Relaxed structures: P42/mnm GeO2(110) on F-43m ZnSe(110)

4 cells of GeO2(110) on 3 of ZnSe(110), with [001] along [001]; the film is strained by −1.8% and −3.8% in the plane and +0.8% along its normal. The learned potential PET-MAD placed the film on the substrate, for up to three pairs of terminations. DFT then relaxed up to 6 Å on each side of the interface, with the rest of the substrate held and the rest of the film rigid, and the same atoms of each slab alone.

The interface (48 Ge, 96 O, 30 Se and 30 Zn atoms), relaxed in r2SCAN+rVV10:
204
Lattice="0 5.6447 0 -11.9743 0 0 0 0 51.84" pbc="T T F"
Se -7.986 4.357 6.521
Se -3.995 4.357 6.521
Se -0.003 4.357 6.521
Zn -9.983 3.236 7.154
Zn -5.992 3.236 7.154
Zn -2 3.236 7.154
Zn -7.982 5.633 8.59
Zn -3.991 5.633 8.59
Zn 0.001 5.633 8.59
Se -9.979 1.408 8.691
Se -5.988 1.408 8.691
Se -1.996 1.408 8.691
Se -7.982 4.252 10.646
Se -3.991 4.252 10.646
Se 0 4.252 10.646
Zn -9.977 2.833 10.69
Zn -5.986 2.833 10.69
Zn -1.994 2.833 10.69
Zn -7.983 0 12.659
Zn -3.991 0 12.659
Zn 0 0 12.659
Se -9.979 1.411 12.659
Se -5.987 1.411 12.659
Se -1.996 1.411 12.659
Zn -9.979 2.822 14.655
Zn -5.987 2.822 14.655
Zn -1.996 2.822 14.655
Se -7.983 4.234 14.655
Se -3.991 4.234 14.655
Se 0 4.234 14.655
Zn -7.983 0 16.651
Zn -3.991 0 16.651
Zn 0 0 16.651
Se -9.979 1.411 16.651
Se -5.987 1.411 16.651
Se -1.996 1.411 16.651
Zn -9.979 2.822 18.646
Zn -5.987 2.822 18.646
Zn -1.996 2.822 18.646
Se -7.983 4.234 18.646
Se -3.991 4.234 18.646
Se 0 4.234 18.646
Zn -8.04 0.042 20.591
Zn -3.938 0.044 20.588
Se -5.99 1.377 20.565
Se -10.027 1.453 20.705
Se -1.948 1.452 20.701
Zn 0 5.591 20.726
Zn -5.99 2.861 22.499
Se -8.031 4.192 22.524
Se -3.947 4.19 22.517
Zn -10.047 2.805 22.794
Zn -1.93 2.806 22.787
Se -0.002 4.321 22.881
Zn -7.956 0.359 24.036
Zn -4.021 0.357 24.024
Se -5.986 1.541 24.462
Zn -0.006 0.33 24.81
Se -9.853 1.523 24.877
Se -2.13 1.525 24.867
O -6.011 2.795 27.048
O -0.025 2.761 26.997
O -6.015 5.58 27.024
O -0.018 5.588 26.963
O -7.89 1.36 28.144
Ge -6.013 1.362 28.088
O -4.136 1.359 28.141
Ge -0.025 1.365 28.103
O -10.137 4.19 28.128
Ge -6.012 4.19 28.134
O -1.89 4.186 28.122
Ge -0.025 4.163 28.09
O -10.149 1.347 28.216
O -1.876 1.347 28.211
O -7.887 4.183 28.162
O -4.137 4.179 28.16
Ge -9.013 2.769 28.42
Ge -3.012 2.766 28.421
Ge -9.002 5.593 28.447
Ge -3.023 5.592 28.446
O -0.021 5.578 29.441
O -6.013 2.763 29.501
O -0.03 2.775 29.486
O -6.018 5.598 29.495
O -8.998 2.773 30.219
O -3.02 2.771 30.219
O -8.996 5.586 30.233
O -3.024 5.587 30.231
Ge -0.026 5.587 31.344
O -10.822 1.349 31.41
O -7.194 1.354 31.434
O -4.83 1.354 31.433
O -1.202 1.352 31.41
Ge -6.012 2.766 31.357
Ge -0.024 2.768 31.352
O -10.818 4.183 31.419
O -7.19 4.181 31.429
O -4.834 4.181 31.431
O -1.205 4.18 31.421
Ge -6.012 5.591 31.359
Ge -9.004 1.359 31.477
Ge -3.02 1.358 31.477
Ge -8.999 4.178 31.48
Ge -3.024 4.178 31.48
O -9.006 2.769 32.657
O -3.019 2.769 32.657
O -9.006 5.591 32.657
O -3.019 5.591 32.657
O -6.011 2.769 33.335
O -0.024 2.769 33.335
O -6.011 5.591 33.335
O -0.024 5.591 33.335
O -10.174 1.354 34.564
O -7.837 1.362 34.56
Ge -6.011 1.358 34.564
O -4.186 1.354 34.564
O -1.849 1.362 34.56
Ge -0.024 1.358 34.564
Ge -9.005 2.768 34.564
Ge -3.018 2.768 34.564
O -10.174 4.176 34.564
O -7.837 4.184 34.56
Ge -6.011 4.18 34.564
O -4.186 4.176 34.564
O -1.849 4.184 34.56
Ge -0.024 4.18 34.564
Ge -9.005 5.59 34.564
Ge -3.018 5.59 34.564
O -6.013 2.769 35.791
O -0.025 2.769 35.791
O -6.013 5.591 35.791
O -0.025 5.591 35.791
O -9.004 2.769 36.47
O -3.017 2.769 36.47
O -9.004 5.591 36.47
O -3.017 5.591 36.47
O -10.83 1.362 37.695
Ge -9.005 1.358 37.699
O -7.18 1.354 37.699
O -4.843 1.362 37.695
Ge -3.018 1.358 37.699
O -1.193 1.354 37.699
Ge -6.011 2.768 37.699
Ge -0.024 2.768 37.699
O -10.83 4.184 37.695
Ge -9.005 4.18 37.699
O -7.18 4.176 37.699
O -4.843 4.184 37.695
Ge -3.018 4.18 37.699
O -1.193 4.176 37.699
Ge -6.011 5.59 37.699
Ge -0.024 5.59 37.699
O -9.006 2.769 38.926
O -3.019 2.769 38.926
O -9.006 5.591 38.926
O -3.019 5.591 38.926
O -6.011 2.769 39.605
O -0.024 2.769 39.605
O -6.011 5.591 39.605
O -0.024 5.591 39.605
O -10.185 1.357 40.841
O -7.824 1.357 40.837
Ge -6.011 1.357 40.771
O -4.198 1.357 40.841
O -1.837 1.357 40.837
Ge -0.024 1.357 40.771
O -10.185 4.18 40.841
O -7.824 4.18 40.837
Ge -6.011 4.179 40.771
O -4.198 4.18 40.841
O -1.837 4.18 40.837
Ge -0.024 4.179 40.771
Ge -9.005 2.768 40.91
Ge -3.018 2.768 40.91
Ge -9.005 5.59 40.91
Ge -3.018 5.59 40.91
O -6.012 2.768 42.026
O -0.025 2.768 42.026
O -6.012 5.591 42.026
O -0.025 5.591 42.026
O -9.001 2.768 42.785
O -3.014 2.768 42.785
O -9.001 5.59 42.785
O -3.014 5.59 42.785
Ge -6.011 2.769 43.807
Ge -0.023 2.769 43.807
Ge -6.011 5.591 43.807
Ge -0.023 5.591 43.807
O -10.879 1.358 44.127
O -7.128 1.358 44.135
O -4.892 1.358 44.127
O -1.141 1.358 44.135
O -10.879 4.181 44.127
O -7.128 4.181 44.135
O -4.892 4.181 44.127
O -1.141 4.181 44.135
Ge -9.003 1.358 44.174
Ge -3.016 1.358 44.174
Ge -9.003 4.18 44.174
Ge -3.016 4.18 44.174
O -9.006 2.769 45.262
O -3.019 2.769 45.262
O -9.006 5.592 45.262
O -3.019 5.592 45.262

The strained slab of P42/mnm GeO2(110) alone (48 Ge and 96 O atoms), relaxed in r2SCAN+rVV10:
144
Lattice="0 5.6447 0 -11.9743 0 0 0 0 32" pbc="T T F"
O -6.01 2.783 6.858
O -0.028 2.781 6.858
O -6.011 5.605 6.859
O -0.029 5.604 6.858
Ge -6.013 1.372 7.937
Ge -0.028 1.37 7.938
Ge -6.013 4.194 7.937
Ge -0.028 4.193 7.936
O -10.131 1.371 8.013
O -7.883 1.371 8.012
O -4.143 1.37 8.012
O -1.898 1.37 8.01
O -10.131 4.193 8.014
O -7.884 4.194 8.012
O -4.142 4.193 8.012
O -1.899 4.193 8.01
Ge -9.007 2.782 8.319
Ge -3.02 2.781 8.319
Ge -9.007 5.605 8.318
Ge -3.021 5.604 8.319
O -6.013 2.783 9.341
O -0.027 2.783 9.341
O -6.013 5.605 9.341
O -0.028 5.602 9.341
O -9.005 2.782 10.103
O -3.02 2.782 10.103
O -9.003 5.604 10.102
O -3.021 5.604 10.103
Ge -6.013 2.778 11.208
Ge -0.026 2.782 11.209
Ge -6.013 5.601 11.208
Ge -0.026 5.604 11.209
O -10.821 1.371 11.292
O -7.195 1.367 11.292
O -4.831 1.366 11.29
O -1.206 1.37 11.294
O -10.821 4.193 11.291
O -7.194 4.189 11.292
O -4.833 4.19 11.29
O -1.206 4.193 11.293
Ge -9.008 1.37 11.358
Ge -3.019 1.37 11.358
Ge -9.007 4.193 11.358
Ge -3.02 4.193 11.359
O -9.007 2.782 12.526
O -3.019 2.782 12.526
O -9.007 5.604 12.526
O -3.019 5.604 12.526
O -6.011 2.782 13.205
O -0.024 2.782 13.205
O -6.011 5.604 13.205
O -0.024 5.604 13.205
O -10.174 1.367 14.434
O -7.837 1.375 14.43
Ge -6.012 1.371 14.434
O -4.187 1.367 14.434
O -1.85 1.375 14.43
Ge -0.025 1.371 14.434
Ge -9.005 2.781 14.434
Ge -3.018 2.781 14.434
O -10.174 4.19 14.434
O -7.837 4.197 14.43
Ge -6.012 4.193 14.434
O -4.187 4.19 14.434
O -1.85 4.197 14.43
Ge -0.025 4.193 14.434
Ge -9.005 5.604 14.434
Ge -3.018 5.604 14.434
O -6.013 2.782 15.661
O -0.026 2.782 15.661
O -6.013 5.604 15.661
O -0.026 5.604 15.661
O -9.005 2.782 16.34
O -3.018 2.782 16.34
O -9.005 5.604 16.34
O -3.018 5.604 16.34
O -10.831 1.375 17.565
Ge -9.005 1.371 17.568
O -7.181 1.367 17.568
O -4.843 1.375 17.565
Ge -3.018 1.371 17.568
O -1.193 1.367 17.568
Ge -6.012 2.781 17.568
Ge -0.025 2.781 17.568
O -10.831 4.197 17.565
Ge -9.005 4.193 17.568
O -7.181 4.19 17.568
O -4.843 4.197 17.565
Ge -3.018 4.193 17.568
O -1.193 4.19 17.568
Ge -6.012 5.604 17.568
Ge -0.025 5.604 17.568
O -9.007 2.782 18.796
O -3.019 2.782 18.796
O -9.007 5.604 18.796
O -3.019 5.604 18.796
O -6.011 2.782 19.474
O -0.024 2.782 19.474
O -6.011 5.604 19.474
O -0.024 5.604 19.474
Ge -6.012 1.371 20.64
Ge -0.025 1.371 20.64
Ge -6.012 4.193 20.64
Ge -0.025 4.193 20.64
O -10.186 1.371 20.711
O -7.825 1.371 20.707
O -4.199 1.371 20.711
O -1.838 1.371 20.707
O -10.186 4.193 20.711
O -7.825 4.193 20.707
O -4.199 4.193 20.711
O -1.838 4.193 20.707
Ge -9.005 2.781 20.78
Ge -3.018 2.781 20.78
Ge -9.005 5.604 20.78
Ge -3.018 5.604 20.78
O -6.013 2.782 21.895
O -0.026 2.782 21.895
O -6.013 5.604 21.895
O -0.026 5.604 21.895
O -9.002 2.781 22.654
O -3.015 2.781 22.654
O -9.002 5.604 22.654
O -3.015 5.604 22.654
Ge -6.011 2.782 23.677
Ge -0.024 2.782 23.677
Ge -6.011 5.604 23.677
Ge -0.024 5.604 23.677
O -10.879 1.372 23.997
Ge -9.004 1.371 24.044
O -7.128 1.372 24.004
O -4.892 1.372 23.997
Ge -3.017 1.371 24.044
O -1.141 1.372 24.004
O -10.879 4.194 23.997
Ge -9.004 4.194 24.044
O -7.128 4.194 24.004
O -4.892 4.194 23.997
Ge -3.017 4.194 24.044
O -1.141 4.194 24.004
O -9.007 2.783 25.132
O -3.02 2.783 25.132
O -9.007 5.605 25.132
O -3.02 5.605 25.132
